Relaxed crystal structures

Pb2InTaO6 (R3), relaxed in HSE06:
{"group": "R3", "cell": {"a": 5.808, "c": 14.285}, "sites": [["Pb", "3a", 0, 0, 0.28], ["Pb", "3a", 0, 0, 0.7738], ["In", "3a", 0, 0, 0.0076], ["Ta", "3a", 0, 0, 0.506], ["O", "9b", 0.5371, 0.9964, 0.2408], ["O", "9b", 0.4626, 0.03, 0.7454]]}

InAlO2 (P213), relaxed in HSE06:
{"group": "P2_13", "cell": {"a": 8.036}, "sites": [["In", "4a", 0.435, 0.435, 0.435], ["In", "4a", 0.667, 0.667, 0.667], ["Al", "4a", 0.9914, 0.9914, 0.9914], ["Al", "4a", 0.2412, 0.2412, 0.2412], ["O", "4a", 0.118, 0.118, 0.118], ["O", "12b", 0.6182, 0.6432, 0.1227]]}

In2O (P-3m1), relaxed in HSE06:
{"group": "P-3m1", "cell": {"a": 3.221, "c": 6.884}, "sites": [["In", "2d", "1/3", "2/3", 0.226], ["O", "1a", 0, 0, 0]]}

InTaO3 (R-3), relaxed in HSE06:
{"group": "R-3", "cell": {"a": 5.302, "c": 23.198}, "sites": [["In", "6c", 0, 0, 0.3899], ["Ta", "6c", 0, 0, 0.1685], ["O", "18f", 0.3344, 0.0457, 0.2136]]}

In2Zr(BO3)2 (R-3), relaxed in HSE06:
{"group": "R-3", "cell": {"a": 4.975, "c": 24.574}, "sites": [["In", "6c", 0, 0, 0.2221], ["Zr", "3a", 0, 0, 0], ["B", "6c", 0, 0, 0.3831], ["O", "18f", 0.08, 0.3727, 0.0503]]}

In2ZrSi3O9 (P63/m), relaxed in HSE06:
{"group": "P6_3/m", "cell": {"a": 7.042, "c": 10.217}, "sites": [["In", "4f", "1/3", "2/3", 0.067], ["Zr", "2b", 0, 0, 0], ["Si", "6h", 0.3885, 0.2558, 0.25], ["O", "6h", 0.4921, 0.0922, 0.25], ["O", "12i", 0.255, 0.2275, 0.1174]]}

In2ThO4 (P4/mmm), relaxed in r2SCAN:
{"group": "P4/mmm", "cell": {"a": 3.965, "c": 7.51}, "sites": [["In", "2g", 0, 0, 0.3163], ["Th", "1c", 0.5, 0.5, 0], ["O", "4i", 0, 0.5, 0.1858]]}

InTiO3 (P-31m), relaxed in r2SCAN:
{"group": "P-31m", "cell": {"a": 5.134, "c": 6.823}, "sites": [["In", "2e", 0, 0, 0.2999], ["Ti", "2c", "1/3", "2/3", 0], ["O", "6k", 0.363, 0, 0.1558]]}

InTiO3 (P-31m), relaxed in HSE06:
{"group": "P-31m", "cell": {"a": 5.122, "c": 6.817}, "sites": [["In", "2e", 0, 0, 0.2994], ["Ti", "2c", "1/3", "2/3", 0], ["O", "6k", 0.3634, 0, 0.155]]}

InGeO3 (P-31m), relaxed in r2SCAN:
{"group": "P-31m", "cell": {"a": 4.988, "c": 6.823}, "sites": [["In", "2e", 0, 0, 0.3002], ["Ge", "2c", "1/3", "2/3", 0], ["O", "6k", 0.3719, 0, 0.1531]]}

InSnO3 (P-31m), relaxed in r2SCAN:
{"group": "P-31m", "cell": {"a": 5.383, "c": 6.813}, "sites": [["In", "2e", 0, 0, 0.2992], ["Sn", "2c", "1/3", "2/3", 0], ["O", "6k", 0.3549, 0, 0.1634]]}

In2GeSiO6 (P312), relaxed in HSE06:
{"group": "P312", "cell": {"a": 4.869, "c": 6.806}, "sites": [["In", "2g", 0, 0, 0.2997], ["Ge", "1c", "1/3", "2/3", 0], ["Si", "1e", "2/3", "1/3", 0], ["O", "6l", 0.3818, 0.0139, 0.148]]}

In2GeSiO6 (C2), relaxed in HSE06:
{"group": "C2", "cell": {"a": 10.314, "b": 9.621, "c": 5.559, "beta": 104.31}, "sites": [["In", "2a", 0, 0.305, 0], ["In", "2b", 0, 0.6877, 0.5], ["In", "2a", 0, 0.8862, 0], ["In", "2b", 0, 0.1055, 0.5], ["Si", "4c", 0.2833, 0.0837, 0.9479], ["Ge", "4c", 0.2825, 0.9126, 0.4478], ["O", "4c", 0.1211, 0.0602, 0.8753], ["O", "4c", 0.1087, 0.9353, 0.3694], ["O", "4c", 0.3436, 0.2377, -0.0008], ["O", "4c", 0.3496, 0.7511, 0.5232], ["O", "4c", 0.342, 0.0119, 0.7252], ["O", "4c", 0.3427, 0.9933, 0.2089]]}

In2GeSiO6 (P-31c), relaxed in HSE06:
{"group": "P-31c", "cell": {"a": 4.869, "c": 13.611}, "sites": [["In", "4e", 0, 0, 0.3998], ["Ge", "2c", "1/3", "2/3", 0.25], ["Si", "2d", "2/3", "1/3", 0.25], ["O", "12i", 0.3818, 0.0139, 0.324]]}
